Relaxed structures: Pt3Os on amorphous Al2O3

The learned potential PET-MAD made the oxide and the electrode by melting and quenching. DFT then relaxed the atoms toward forces of 0.1 eV/Å.

A periodic stack of oxide and electrode (Al58O87Os21Pt61), relaxed in r2SCAN:
227
Lattice="10.5 0 0 0 10.5 0 0 0 28.5929" pbc="T T T"
O 8.708 2.113 0.222
Al 1.399 2.754 0.227
O 0.675 6.394 0.203
O 6.259 6.403 0.413
O 8.725 8.048 0.395
Al 8.186 9.813 0.432
O 3.066 2.02 0.494
Al 4.529 0.959 0.624
O 8.892 5.557 0.607
O 0.699 1.023 1.108
O 0.086 3.67 1.111
Al 4.958 5.449 1.153
Al 7.387 7.355 1.334
O 3.33 6.035 1.448
O 2.422 8.973 1.355
O 6.75 8.956 1.517
Al 10.343 5.349 1.677
O 8.381 0.231 1.989
Al 8.953 1.929 1.976
O 5.495 0.85 2.115
O 7.631 3.032 2.537
O 5.612 4.701 2.568
Al 0.774 0.699 2.805
Al 6.692 10.126 2.811
O 0.946 6.051 2.88
O 7.269 6.657 2.957
Al 2.117 9.11 2.985
Al 6.197 2.136 3.138
Al 7.495 4.78 3.134
Al 2.662 6.182 3.056
O 9.271 5.107 3.289
O 0.344 9.508 3.322
O 10.213 1.965 3.38
O 2.41 0.331 3.501
O 2.724 7.757 3.909
O 3.143 4.821 4.02
O 7.027 0.88 4.116
O 5.856 9.021 4.131
O 4.943 2.721 4.166
Al 4.964 4.536 4.304
Al 6.435 7.335 4.347
Al 10.469 5.839 4.38
O 6.865 4.406 4.757
O 5.107 6.293 4.869
Al 0.017 2.712 5.021
Al 10.48 9.129 5.025
O 0.66 4.42 5.222
O 0.309 7.382 5.236
Al 2.422 0.581 5.293
O 1.514 2.007 5.551
Al 7.721 0.976 5.737
O 8.925 2.403 5.739
Al 2.455 4.463 5.66
O 7.526 7.442 5.715
Al 2.293 7.866 5.687
Al 5.159 9.667 5.712
O 9.088 9.959 5.711
O 4.133 0.651 5.804
O 1.595 9.539 5.755
Al 4.868 2.313 5.902
Al 7.665 3.654 6.155
O 4.018 3.824 6.208
O 2.699 6.21 6.349
O 4.044 8.374 6.251
O 6.546 2.272 6.449
Al 4.478 6.638 6.51
O 6.682 10.102 6.518
Al 7.968 8.913 6.608
O 8.312 4.939 7.062
Al 7.556 6.447 7.354
O 5.793 6.349 7.562
O 8.322 7.953 7.985
Pt 1.374 5.304 8.259
Pt 2.521 3.163 9.634
Pt 6.019 6.105 9.69
Pt 2.692 0.596 9.771
Pt 5.209 3.527 9.794
Pt 2.996 8.446 9.841
Pt 7.993 1.096 9.892
Pt 0.142 1.482 9.892
Pt 7.935 3.732 9.873
Pt 5.642 8.742 9.917
Pt 8.364 8.936 9.937
Pt 5.283 0.916 9.997
Os 0.05 4.157 10.065
Pt 3.315 5.737 10.053
Pt 0.51 9.243 10.108
Pt 8.728 6.212 10.252
Os 0.834 6.642 10.461
Os 6.542 2.392 11.769
Os 4.071 9.939 11.8
Pt 4.466 7.294 11.94
Pt 6.776 10.212 11.935
Pt 9.429 0.049 12.011
Pt 9.265 2.755 11.963
Pt 6.58 4.942 11.97
Pt 7.114 7.55 11.967
Pt 1.45 3.095 12.073
Pt 1.586 0.397 12.151
Pt 4.087 3.665 12.187
Os 9.88 7.928 12.158
Os 10.149 5.302 12.296
Os 1.951 8.203 12.299
Os 2.209 5.65 12.483
Pt 5.185 1.105 13.661
Os 5.415 8.962 13.933
Pt 7.896 1.461 14.001
Os 0.093 1.614 14.041
Pt 5.863 6.356 14.123
Pt 8.508 6.633 14.056
Pt 8.1 9.251 14.071
Os 0.274 9.58 14.101
Pt 2.75 1.991 14.189
Pt 8.553 4.016 14.193
Pt 5.939 3.626 14.295
Pt 0.695 6.956 14.252
Os 3.357 7.16 14.293
Pt 2.946 9.794 14.265
Pt 0.75 4.233 14.426
Pt 3.424 4.506 14.607
Os 6.794 7.992 16.04
Pt 9.443 0.425 16.125
Pt 6.74 0.264 16.167
Pt 7.247 5.32 16.243
Pt 9.466 8.291 16.17
Pt 4.207 0.92 16.264
Pt 9.845 5.649 16.335
Pt 4.257 8.747 16.349
Pt 1.54 0.903 16.363
Pt 9.901 3.016 16.358
Pt 2.048 6.133 16.427
Pt 1.572 8.758 16.413
Pt 4.702 6.146 16.556
Pt 4.883 3.445 16.741
Pt 2.133 3.535 16.801
Os 7.341 2.724 16.853
Os 0.357 7.165 18.198
Pt 8.115 7.055 18.28
Os 5.43 10.429 18.348
Os 5.743 8.087 18.375
Pt 8.132 10.045 18.436
Os 0.123 0.348 18.506
Os 9.008 2.218 18.634
Pt 3.027 0.818 18.656
Pt 2.972 7.893 18.69
Pt 6.992 4.654 18.849
Os 1.887 5.264 18.93
Pt 9.758 4.735 18.955
Pt 1.074 2.762 19.081
Pt 3.844 3.254 19.122
Pt 4.533 5.812 19.187
Pt 6.476 2.054 19.272
Os 9.967 8.68 19.638
Pt 1.767 9.611 20.1
O 1.897 5.894 20.908
Al 6.457 5.48 21.052
O 9.647 7.524 21.319
O 6.147 1.791 21.405
O 6.666 7.186 21.667
Al 3.468 5.53 21.753
O 5.027 4.619 21.859
Al 0.553 6.552 21.868
O 7.46 4.499 22.26
Al 8.217 7.901 22.295
Al 6.61 0.363 22.422
O 7.766 9.565 22.412
Al 6.075 3.225 22.57
O 3.875 7.095 22.634
O 10.443 5.034 22.695
Al 5.409 7.936 22.747
O 5.133 9.735 22.902
Al 8.796 4.928 23.305
O 2.602 5.028 23.26
O 1.101 7.468 23.278
O 6.902 1.654 23.668
O 8.787 6.812 23.742
O 4.158 1.836 23.767
Al 1.092 4.628 24.02
Al 4.136 0.06 24.124
Al 2.637 6.753 24.053
O 6.147 7.192 24.188
O 5.753 3.838 24.29
O 9.021 3.628 24.452
O 2.427 0.378 24.737
Al 5.574 5.522 24.723
Al 8.087 2.218 24.833
O 1.251 3.033 24.774
Al 10.295 7.238 24.807
Al 2.764 2.152 24.875
O 3.023 8.347 25.109
Al 5.401 2.197 25.167
O 1.047 5.986 25.186
O 3.977 6.014 25.266
O 0.054 9.038 25.259
O 5.154 0.307 25.543
O 9.423 1.231 25.491
Al 1.738 9.491 25.545
Al 7.25 7.532 25.674
O 7.636 9.295 25.732
Al 10.46 2.699 26.008
Al 9.198 10.004 26.014
O 6.922 2.241 26.136
O 3.874 2.719 26.135
O 6.698 5.803 26.094
Al 4.108 7.444 26.23
O 9.11 7.091 26.353
O 5.652 8.138 26.631
Al 5.931 9.884 26.838
O 9.933 4.006 26.969
O 0.936 1.847 27.286
O 1.783 9.713 27.323
Al 6.402 5.215 27.672
O 3.152 7.32 27.703
O 9.579 10.091 27.762
Al 7.083 2.082 27.91
Al 3.888 3.188 27.859
O 7.032 0.202 27.968
Al 9.603 6.816 28.036
Al 0.611 0.314 28.096
O 7.337 3.887 28.09
O 2.313 4.179 28.133
O 4.75 4.739 28.127
O 4.442 9.999 28.197
O 5.371 2.202 28.34
Al 9.075 3.854 28.429
Al 3.025 8.981 28.38
Al 2.332 5.909 28.471

A periodic stack of oxide and electrode (Al58O87Os21Pt61), relaxed in r2SCAN:
227
Lattice="10.5 0 0 0 10.5 0 0 0 27.8818" pbc="T T T"
O 7.159 2.245 0.05
O 2.53 1.373 0.234
O 7.077 7.268 0.658
Al 8.658 1.273 0.788
Al 2.333 7.672 0.854
Al 7.38 3.792 1.044
O 4.332 7.68 1.016
O 2.402 9.413 0.967
O 0.857 3.099 1.16
O 5.369 3.544 1.175
Al 0.459 9.686 1.203
Al 1.915 4.511 1.37
O 0.448 7.902 1.489
Al 2.768 0.487 1.736
O 8.716 2.865 1.737
O 2.403 6.206 1.838
O 9.433 0.084 1.978
Al 10.218 3.373 2.441
O 7.208 5.025 2.38
Al 7.388 6.794 2.378
O 0.306 5.043 2.543
O 1.287 0.265 2.61
Al 4.381 3.186 2.604
O 4.031 1.365 2.809
Al 0.084 6.798 2.78
Al 4.5 7.766 2.768
O 2.842 4.005 2.859
O 6.236 7.886 3.138
O 8.887 6.976 3.299
Al 10.313 0.528 3.493
Al 2.425 5.622 3.646
O 3.928 9.196 3.648
O 10.222 2.288 3.841
O 4.005 6.463 3.943
O 5.215 3.826 4.022
O 1.321 7.057 4.016
Al 7.045 4.336 4.06
Al 4.527 0.436 4.301
O 7.522 2.651 4.297
O 6.292 10.383 4.492
Al 6.445 8.666 4.747
O 8.81 4.663 4.858
O 6.744 5.922 4.896
O 10.063 10.018 4.852
Al 8.53 6.44 5.104
Al 9.168 2.923 5.186
Al 6.935 1.354 5.309
Al 5.091 6.253 5.372
Al 3.459 8.742 5.397
O 1.749 5.103 5.467
O 7.892 8.189 5.531
O 5.232 1.759 5.559
Al 4.455 3.328 5.604
O 3.368 10.48 5.606
O 5.088 8.014 5.731
Al 1.187 6.771 5.767
O 2.835 2.667 6.031
O 10.002 7.159 5.975
Al 9.449 8.904 5.987
O 8.439 1.436 6.202
O 4.533 4.915 6.315
O 10.437 2.888 6.442
O 2.332 7.912 6.426
Al 1.481 3.733 6.577
Al 2.794 1.045 6.884
O 1.128 0.691 7.256
Al 9.879 1.134 7.262
O 9.44 9.739 7.558
Pt 7.713 6.793 8.24
Pt 5.32 5.134 8.321
Pt 4.422 0.312 8.643
Pt 5.93 2.552 8.584
Pt 8.191 4.211 8.602
Pt 6.522 9.125 8.625
Pt 2.53 8.511 8.702
Pt 3.306 3.175 8.789
Pt 2.611 5.817 8.93
Pt 0.656 3.794 9.047
Pt 10.339 6.341 9.035
Os 9.319 8.695 9.268
Pt 1.365 1.072 9.367
Pt 9.297 1.997 9.558
Pt 4.847 7.46 9.74
Pt 6.955 0.588 10.214
Os 6.749 5.668 10.274
Os 0.778 9.194 10.645
Os 3.188 10.02 10.708
Os 7.432 7.959 10.831
Pt 7.042 3.147 10.912
Pt 4.532 1.78 10.961
Os 2.227 2.957 11.11
Pt 9.159 4.746 11.142
Pt 4.206 5.19 11.098
Pt 1.243 5.377 11.299
Pt 9.239 0.14 11.402
Pt 2.771 7.559 11.476
Pt 9.778 7.323 11.686
Pt 5.473 9.311 11.774
Os 1.275 0.806 11.919
Pt 6.319 6.057 12.731
Pt 0.247 3.12 12.833
Pt 6.567 1.24 12.863
Pt 5.186 3.605 12.961
Pt 3.325 1.729 13.337
Pt 7.896 3.853 13.345
Pt 2.699 4.433 13.293
Pt 0.009 9.294 13.304
Pt 7.767 9.236 13.397
Pt 2.703 9.588 13.411
Pt 9.837 5.568 13.707
Pt 1.628 6.97 13.791
Pt 4.475 7.599 13.829
Pt 8.933 1.406 14.021
Os 5.221 10.064 14.179
Pt 1.016 1.119 14.589
Os 7.011 7.25 14.894
Os 6.095 4.785 15.073
Os 9.506 7.724 15.152
Pt 5.11 2.16 15.38
Pt 3.463 5.756 15.478
Pt 10.293 3.474 15.553
Pt 2.502 3.122 15.675
Os 7.678 2.869 15.788
Os 9.638 10.089 15.776
Pt 3.378 0.047 15.961
Pt 7.04 0.283 16.003
Os 8.429 5.398 16.032
Pt 1.584 8.562 16.082
Pt 0.619 5.994 16.152
Os 5.414 8.679 16.269
Os 4.616 4.101 17.1
Os 6.011 6.294 17.059
Pt 7.972 8.569 17.146
Os 1.066 0.726 17.155
Pt 8.95 1.266 17.696
Pt 3.656 7.439 17.695
Pt 6.299 2.3 17.948
Os 8.451 3.871 17.971
Pt 2.321 4.836 17.956
Pt 3.192 2.103 18.139
Pt 0.471 2.921 18.142
Pt 4.937 10.472 18.195
Pt 10.179 9.485 18.379
Os 2.385 9.69 18.438
Os 8.21 6.373 18.495
Pt 1.187 7.265 18.5
Pt 6.038 8.112 18.912
Pt 6.294 4.815 19.147
Pt 10.347 5.171 19.32
Pt 9.634 7.592 20.122
Al 3.836 0.664 20.514
O 2.497 9.944 20.562
O 5.155 1.939 20.705
O 8.024 1.113 20.869
O 8.005 8.73 20.927
O 0.029 3.553 21.095
O 5.216 4.538 21.074
O 10.447 0.836 21.308
O 2.761 2.041 21.288
Al 9.38 2.248 21.383
Al 9.031 10.119 21.365
Al 6.366 0.992 21.513
O 5.147 10.122 21.535
Al 4.201 3.169 21.582
Al 1.195 10.181 21.707
Al 1.567 3.234 21.864
Al 7.822 7.209 21.861
O 5.967 7.275 21.923
O -0.001 8.897 22.033
O 2.816 4.453 22.198
O 7.676 5.384 22.286
Al 5.901 5.544 22.27
Al 5.134 8.703 22.562
O 8.827 2.711 23.034
O 6.578 1.543 23.133
O 8.655 10.242 23.102
O 1.601 0.013 23.45
O 4.466 2.986 23.406
Al 8.603 4.426 23.462
O 8.427 7.57 23.48
O 1.145 2.854 23.584
O 3.678 8.609 23.608
Al 3.666 4.507 23.749
Al 9.683 8.84 23.74
O 5.185 5.463 23.911
Al 8.177 1.198 24.019
O 6.062 8.967 24.064
O 10.041 5.011 24.312
Al 0.911 1.332 24.441
Al 2.187 9.11 24.388
Al 5.528 1.999 24.514
O 0.686 8.247 24.704
Al 0.96 4.128 24.808
Al 7.415 8.167 24.827
O 4.404 0.723 24.991
O 9.789 0.949 24.997
O 7.71 4.484 25.014
O 2.533 4.961 25.022
Al 4.648 9.455 25.091
O 7.008 1.142 25.43
O 8.787 9.062 25.438
Al 6.045 5.157 25.518
O 1.863 1.674 25.855
O 5.387 3.447 25.919
O 6.983 6.832 25.936
O 2.983 9.512 25.917
Al 9.241 4.714 26.074
O 0.193 3.695 26.35
Al 0.438 7.768 26.44
Al 3.264 0.74 26.549
Al 9.443 10.419 26.517
O 4.755 6.11 26.628
O 9.69 6.5 26.631
O 5.669 9.088 26.6
Al 3.035 5.595 26.66
Al 6.492 0.263 26.894
O 1.984 7.022 27.055
Al 8.088 6.583 27.312
O 0.138 9.298 27.276
O 4.925 1.006 27.424
Al 1.046 2.333 27.44
Al 5.473 2.667 27.529
Al 5.482 7.546 27.542
O 10.087 1.291 27.581
O 8.056 4.835 27.578
O 2.684 4.294 27.701
O 8.001 10.37 27.651

A periodic stack of oxide and electrode (Al58O87Os21Pt61), relaxed in r2SCAN:
227
Lattice="10.5 0 0 0 10.5 0 0 0 28.5387" pbc="T T T"
O 0.417 0.523 0.254
O 5.895 10.363 0.251
O 8.077 1.698 0.421
O 5.575 7.256 0.351
Al 6.315 5.704 0.556
Al 6.507 8.706 0.587
Al 9.283 6.995 0.703
Al 9.608 1.276 1.136
Al 3.275 5.901 1.143
O 4.809 4.848 1.237
Al 1.913 1.251 1.254
Al 1.8 8.597 1.415
O 7.848 6.163 1.537
O 0.297 7.522 1.633
Al 6.926 0.728 1.68
O 2.91 2.612 1.911
O 5.805 2.013 2.066
O 3.083 7.504 2.103
Al 4.608 3.223 2.168
O 2.022 5.095 2.216
O 6.857 9.39 2.208
O 2.085 10.198 2.215
O 0.398 1.95 2.293
O 8.692 0.693 2.549
Al 0.899 6.288 2.884
O 9.859 5.537 3.242
Al 8.112 5.868 3.213
Al 2.248 3.484 3.353
Al 9.93 1.204 3.668
O 4.006 3.975 3.705
O 7.759 4.278 3.907
Al 3.463 7.69 3.933
Al 6.792 8.896 3.888
Al 2.137 0.114 3.963
O 7.909 7.38 4.106
O 1.54 7.272 4.196
O 5.317 7.909 4.153
O 2.518 1.794 4.361
Al 9.728 4.265 4.5
O 0.405 10.454 4.502
O 1.086 4.231 4.601
O 3.193 9.371 4.609
O 9.67 2.484 4.804
O 7.031 10.345 4.827
O 3.745 6.372 5.195
Al 4.265 4.666 5.284
O 5.307 2.231 5.544
Al 7.281 4.157 5.643
Al 3.609 2.001 5.821
O 5.867 5.214 5.829
Al 5.349 7.064 5.769
Al 8.435 7.067 5.815
O 8.797 5.288 5.854
Al 1.052 7.349 5.899
Al 6.59 1.114 5.971
O 9.87 8.062 5.959
Al 0.051 9.73 6.131
O 3.152 3.704 6.304
O 7.726 2.576 6.42
Al 1.484 4.306 6.382
Al 3.255 9.497 6.448
O 6.928 7.678 6.482
Al 9.479 2.212 6.604
O 1.585 8.91 6.571
O 3.248 0.65 6.794
O 1.317 5.969 6.86
O 4.567 8.376 6.907
O 9.801 0.53 6.987
O 0.194 3.37 7.1
O 6.467 0.075 7.405
Al 6.182 8.871 7.637
Pt 1.51 6.724 9.026
Pt 10.444 4.25 9.08
Pt 9.854 10.421 9.126
Pt 9.315 6.817 9.308
Pt 6.97 0.217 9.514
Os 3.934 7.66 9.457
Pt 7.617 4.868 9.615
Pt 6.61 7.449 9.553
Pt 6.125 2.757 9.678
Pt 4.932 5.172 9.769
Pt 1.872 9.389 9.792
Pt 3.569 2.344 9.905
Pt 4.342 10.161 10.114
Pt 8.786 2.447 10.166
Pt 0.947 2.023 10.252
Pt 2.328 4.726 10.583
Os 8.533 8.881 10.688
Os 2.369 7.314 11.338
Pt 9.909 4.849 11.478
Pt 0.139 10.296 11.643
Pt 10.319 7.444 11.734
Os 6.304 9.317 11.733
Os 8.138 0.621 11.829
Pt 4.854 6.803 11.751
Pt 5.582 1.397 11.858
Pt 7.571 6.661 11.999
Pt 2.668 0.965 12.086
Pt 7.124 3.892 12.123
Pt 4.093 3.693 12.23
Os 1.357 3.17 12.572
Pt 3.841 9.099 12.62
Os 9.431 2.684 12.754
Pt 1.474 5.711 13.172
Pt 8.509 8.994 13.388
Pt 1.347 8.588 13.506
Pt 5.446 5.333 13.862
Pt 9.334 6.064 13.904
Pt 0.6 0.862 14.014
Pt 5.917 7.912 13.989
Pt 5.865 0.065 14.147
Pt 5.819 2.773 14.139
Pt 8.303 1.035 14.409
Pt 3.03 2.785 14.561
Pt 3.164 0.085 14.692
Os 8.201 3.845 14.663
Pt 0.278 3.336 15.044
Pt 3.112 5.351 15.149
Pt 3.409 7.972 15.251
Os 7.301 6.215 15.45
Pt 0.759 6.744 15.594
Pt 8.863 8.316 15.968
Pt 0.857 9.468 15.992
Pt 4.957 1.462 16.265
Os 6.026 4.212 16.337
Os 9.885 1.098 16.459
Pt 7.345 0.027 16.557
Pt 5.855 8.11 16.61
Pt 1.964 1.498 16.687
Pt 9.428 5.064 16.659
Os 8.067 2.832 17.043
Os 3.682 3.608 17.171
Pt 3.726 9.814 17.412
Os 4.199 6.107 17.451
Os 1.737 5.25 17.615
Os 2.149 7.749 17.555
Os 7.519 6.506 17.93
Pt 0.048 3.012 18.117
Pt 10.05 7.207 18.163
Pt 10.302 9.874 18.426
Os 3.846 1.608 18.646
Os 5.93 3.025 18.559
Pt 5.897 0.199 18.823
Pt 7.848 8.92 18.811
Pt 8.352 1.225 19.052
Pt 8.318 4.277 19.175
Pt 5.13 8.025 19.174
Pt 1.518 1.122 19.345
Os 5.876 5.363 19.285
Pt 2.504 3.674 19.583
Os 2.927 6.287 19.588
Pt 2.333 9.046 19.656
Pt 0.347 5.298 19.812
Al 8.241 9.51 21.196
O 10.016 8.684 21.324
O 6.347 5.622 21.353
Al 7.91 1.685 21.539
O 9.298 5.627 21.503
O 9.212 0.44 21.748
O 2.962 6.264 21.651
O 6.893 0.122 21.819
O 4.375 0.975 21.828
O 6.606 2.979 21.784
O 2.179 9.7 21.821
Al 7.813 4.492 21.914
O 4.835 8.459 21.895
O 0.999 1.436 21.989
O 3.343 3.369 21.98
Al 3.022 8.072 21.959
Al 0.286 10.144 22.03
Al 6.132 7.2 22.126
Al 9.378 7.279 22.088
O 7.714 7.998 22.149
Al 2.663 0.948 22.185
Al 4.948 2.638 22.217
O 8.981 3.046 22.169
Al 5.361 10.115 22.386
Al 2.548 4.796 22.643
Al 0.084 2.723 22.767
O 0.819 4.374 23.06
O 10.3 7.063 23.639
O 8.074 5.203 23.661
O 2.659 7.758 23.689
O 0.39 9.736 23.775
Al 9.941 5.344 23.872
O 5.69 6.905 23.864
O 2.669 0.94 23.989
O 5.056 2.511 23.99
O 5.09 10.128 24.111
O 3.47 5.102 24.201
O 0.065 2.107 24.43
Al 3.966 6.809 24.5
Al 1.032 8.16 24.563
Al 1.132 0.505 24.775
Al 6.895 5.925 24.828
Al 4.215 1.145 24.865
Al 4.532 3.85 25.054
O 10.125 4.808 25.564
O 5.792 4.86 25.588
Al 5.236 9.249 25.67
O 1.746 9.38 25.816
O 3.524 2.659 25.884
O 1.403 6.87 25.926
Al 10.387 2.985 25.981
O 4.105 7.824 25.977
O 8.052 6.543 26.07
O 6.805 8.96 26.207
O 4.444 0.17 26.378
O 0.994 1.224 26.451
O 9.802 9.147 26.647
Al 8.293 8.305 26.702
O 8.819 3.175 26.8
Al 8.732 5.063 26.912
Al 2.534 7.884 26.896
Al 2.322 2.303 27.054
O 1.236 3.708 27.111
Al 1.055 5.546 27.101
Al 0.707 9.985 27.279
O 5.782 2.351 27.493
Al 7.367 2.859 27.814
Al 4.854 0.969 27.895
O 9.965 5.871 28.006
O 7.312 4.66 28.061
O 2.503 6.224 28.084
O 1.902 8.892 28.241
O 3.059 1.335 28.334
O 8.181 8.188 28.515

A periodic stack of oxide and electrode (Al58O87Os21Pt61), relaxed in r2SCAN:
227
Lattice="10.5 0 0 0 10.5 0 0 0 27.7095" pbc="T T T"
O 7.885 3 0.219
O 8.026 0.36 0.348
Al 4.945 4.824 0.285
Al 7.74 6.751 0.346
O 5.207 3.067 0.633
O 3.266 5.057 0.895
O 4.487 0.501 1.198
O 0.714 6.076 1.191
Al 2.157 7.34 1.161
O 3.786 8.353 1.187
Al 2.835 9.957 1.318
Al 0.731 1.88 1.378
O 6.792 7.993 1.456
Al 6.74 3.112 1.602
O 1.588 3.281 1.866
O 1.432 8.87 1.904
Al 8.359 0.617 2.045
O 8.611 6.553 1.991
O 2.061 0.89 2.069
Al 5.216 8.089 2.174
O 9.802 1.632 2.411
O 6.859 1.523 2.466
Al 2.162 4.856 2.458
Al 10.191 6.111 2.635
O 8.857 9.625 2.611
O 6.547 4.447 2.653
Al 5.325 0.666 2.755
O 2.543 6.579 2.796
Al 8.133 8.115 2.764
Al 2.667 2.266 3.191
O 5.445 9.485 3.268
O 3.301 3.931 3.547
O 5.084 6.817 3.45
Al 0.879 8.779 3.616
O 0.589 4.984 3.658
O 4.227 1.487 3.823
O 10.052 7.518 3.757
Al 10.343 1.19 4.046
Al 6.364 5.568 3.961
Al 3.413 7.023 4.293
O 1.378 2.001 4.402
O 7.462 8.065 4.457
O 2.436 8.508 4.489
O 0.337 10.101 4.616
O 8.832 1.004 4.939
Al 6.007 9.048 4.955
O 7.854 5.597 5.066
Al 3.851 4.308 5.205
Al 8.939 7.125 5.293
O 5.475 4.944 5.375
Al 1.002 5.102 5.401
O 2.748 5.71 5.388
O 6.093 0.209 5.562
Al 4.686 1.481 5.647
O 4.598 8.259 5.762
O 6.146 2.595 5.972
Al 7.498 1.438 6.07
Al 1.907 1.951 6.137
O 3.492 2.843 6.071
O 10.421 6.287 6.101
Al 3.02 9.168 6.062
Al 9.706 10.321 6.13
O 3.176 0.433 6.192
Al 7.033 4.252 6.272
O 9.505 8.547 6.313
O 0.914 3.63 6.395
O 8.453 3.084 6.555
O 0.329 1.204 6.849
O 1.859 8.41 7.123
O 8.325 0.326 7.262
Al 10.052 2.901 7.298
Al 0.281 7.63 7.251
Pt 6.031 7.257 7.474
Pt 7.289 5.343 8.669
Pt 5.588 0.606 9.076
Pt 2.938 0.833 9.144
Pt 7.308 2.686 9.132
Pt 9.87 6.046 9.147
Pt 4.681 5.636 9.249
Os 8.137 10.451 9.2
Pt 0.242 0.896 9.333
Pt 2.236 8.762 9.297
Pt 4.854 8.556 9.43
Pt 10.056 8.623 9.408
Pt 2.064 3.311 9.486
Pt 2.071 6.004 9.466
Os 7.465 8.105 9.487
Os 4.664 3 9.585
Pt 9.814 3.458 9.685
Os 8.754 1.44 11.132
Pt 6.238 4.443 11.131
Os 6.266 1.836 11.312
Os 6.257 9.721 11.287
Os 3.297 1.935 11.431
Os 3.573 9.85 11.391
Pt 8.714 5.41 11.477
Pt 6.303 7.006 11.45
Pt 0.792 7.237 11.518
Pt 3.543 7.183 11.451
Pt 0.95 9.878 11.511
Pt 3.554 4.518 11.557
Pt 0.857 4.635 11.582
Pt 8.812 9.46 11.602
Os 0.747 2.068 11.684
Pt 9.268 3.245 13.12
Pt 4.831 0.824 13.279
Pt 4.903 8.517 13.348
Os 9.989 0.634 13.392
Pt 7.441 0.677 13.384
Pt 6.431 3.268 13.449
Pt 2.14 0.718 13.532
Pt 7.544 8.26 13.512
Os 2.299 8.587 13.488
Pt 2.247 3.305 13.65
Pt 5.095 5.677 13.562
Pt 2.398 5.936 13.631
Pt 10.271 5.729 13.749
Pt 10.161 8.434 13.675
Os 7.714 5.645 13.841
Pt 3.933 2.126 15.46
Pt 6.363 9.855 15.484
Pt 3.692 9.959 15.46
Pt 9.271 1.998 15.557
Pt 6.258 7.2 15.598
Pt 3.643 7.354 15.622
Pt 6.619 1.999 15.734
Pt 1.013 7.279 15.748
Pt 1.082 9.919 15.689
Os 1.337 1.984 15.848
Pt 1.123 4.617 15.822
Pt 6.355 4.607 15.826
Os 9.013 4.613 15.833
Pt 3.737 4.725 15.777
Os 8.877 7.133 15.772
Pt 8.953 9.813 15.765
Os 5.125 0.707 17.333
Os 5.005 8.627 17.516
Os 2.845 1.647 17.729
Os 7.505 8.082 17.686
Pt 10.345 3.298 17.828
Os 7.683 3.527 17.767
Pt 2.241 8.606 17.842
Pt 5.013 3.405 17.881
Pt 8.52 1.168 18.008
Os 8.942 5.804 18.023
Pt 10.047 8.39 17.974
Pt 0.58 0.485 18.13
Pt 2.416 4.026 18.185
Pt 1.035 6.217 18.249
Pt 3.739 6.361 18.346
Pt 6.36 5.688 18.393
Pt 6.741 10.174 19.015
Pt 3.916 10.188 19.264
Pt 5.76 7.819 19.828
O 9.198 5.699 20.187
O 0.046 0.386 20.544
Al 10.313 7.066 20.732
O 2.837 0.294 20.941
O 1.335 8.121 20.961
O 7.797 1.342 21.088
Al 1.303 9.882 21.126
Al 9.493 1.406 21.441
O 10.198 3.122 21.549
Al 9.035 4.507 21.466
O 5.006 2.673 21.581
Al 3.537 1.649 21.764
O 0.894 5.762 21.75
O 6.258 7.514 21.844
O 9.264 7.957 21.823
Al 6.705 2.354 21.94
O 2.639 3.161 22.015
O 7.535 3.878 22.113
Al 2.276 7.059 22.117
Al 1.134 4.014 22.197
O 3.539 5.772 22.223
Al 4.231 4.131 22.473
O 3.694 8.236 22.457
Al 7.771 7.96 22.658
Al 4.909 6.887 22.851
O 1.467 10.112 22.923
O 5.667 5.168 23.095
O 9.211 5.316 23.066
O 9.413 0.76 23.213
O 3.943 0.755 23.301
Al 3.156 9.635 23.341
O 6.556 1.602 23.614
Al 7.471 5.109 23.564
O 1.521 7.309 23.721
Al 0.179 6.078 23.81
O 7.266 9.251 23.839
O 0.884 4.351 23.935
Al 7.819 0.406 23.992
O 7.595 6.842 24.043
Al 0.379 0.296 24.099
O 4.378 3.431 24.177
Al 4.932 1.784 24.38
O 5.133 6.895 24.741
Al 5.187 4.984 24.936
O 1.011 1.736 24.998
O 3.119 9.102 25.009
O 6.937 4.485 25.218
Al 6.641 7.875 25.16
Al 0.379 3.394 25.316
O 10.475 6.797 25.428
Al 1.404 8.079 25.412
O 0.637 9.791 25.538
O 8.156 0.498 25.712
O 9.219 3.137 25.858
O 4.722 1.096 26.011
O 5.793 9.251 26.214
Al 4.146 9.832 26.198
O 4.178 4.716 26.381
Al 1.409 0.765 26.489
O 1.052 4.48 26.59
Al 8 4.334 26.674
O 7.801 8.002 26.672
Al 7.435 9.735 26.847
Al 8.799 1.688 26.962
Al 0.266 6.088 27.052
O 1.73 7.368 27.075
O 2.654 2.366 27.182
Al 2.648 4.141 27.162
O 9.014 5.645 27.28
O 2.723 10.294 27.255
O 0.071 1.375 27.531
Al 4.244 1.738 27.633
O 6.508 5.503 27.698
